Tetragonal La2AgAuIn6 from first principles

La2AgAuIn6 was modelled from LaCuIn3 (I4mm; itself a constructed crystal) by replacing Cu by Au, then making a 1 + 1 superlattice of Au and Ag (001) planes.

How was it computed?
Structure relaxed by r2SCAN in our DFT code. Relaxed separately: the hybrid HSE06 (our DFT code), PBEsol (our DFT code) and the machine-learned potential PET-OMAD-S.

Computing times, on virtual CPUs of a shared AMD EPYC server
Method | k-points | One run
r2SCAN (our DFT code) | 7×7×3 | 68 s on 1 CPU
r2SCAN (GPAW) | 7×7×3 | not given
PBEsol (our DFT code) | 7×7×3 | 39 s on 1 CPU
r2SCAN+rVV10 (VASP) | 7×7×3 | not given
HSE06 (our DFT code) | 7×7×3 | 69 s on 8 CPUs
PET-OMAD-S | n/a | under 1 s on 1 CPU
One run is the wall time to compute the 10-atom cell from scratch, at fixed geometry with those k-points, plus any analysis of its bands, orbitals and charges, which differs between methods.

HSE06 tends to make a metal's bands too wide and its moments too large, so a GGA is often nearer to measurement. The density of states is a broadened average over interpolated bands, and can be 20% or more from the value at the Fermi level itself.

Where are the atoms?
The crystal is tetragonal (P4mm). Its primitive cell in extended XYZ format, in Å:
10
Lattice="4.6153 0.0008 0 -0.0008 4.6153 0 0 0 12.0041" pbc="T T T"
Ag 0 0 4.535
Au 2.307 2.308 10.545
In 2.307 2.308 1.171
In 0 0 7.171
In 2.308 0 3.011
In 0 2.308 9.026
In 0 2.308 3.011
In 2.308 0 9.026
La 2.307 2.308 5.996
La 0 0 11.949

What does the calculation predict?
Property | r2SCAN | HSE06 | PBEsol | PET-OMAD-S
Formation energy (eV/atom) | −0.546 | −0.528 | −0.457 | −0.429
Volume per atom (Å³) | 25.57 | 25.56 | 24.80 | 24.95
Bulk modulus (GPa) | n/a | 67 | 71 | 63
Density of states within 0.4 eV of E_F (states/eV per atom) | 0.33 | 0.27 | 0.35 | n/a

It has no band gap in r2SCAN. It has none in HSE06 either.

What is known of its stability?
At 0 K, PBEsol finds no imaginary vibration at the zone centre, though PET-OMAD-S finds it unstable, with imaginary vibration in a supercell of 40 atoms (down to 30i cm⁻¹).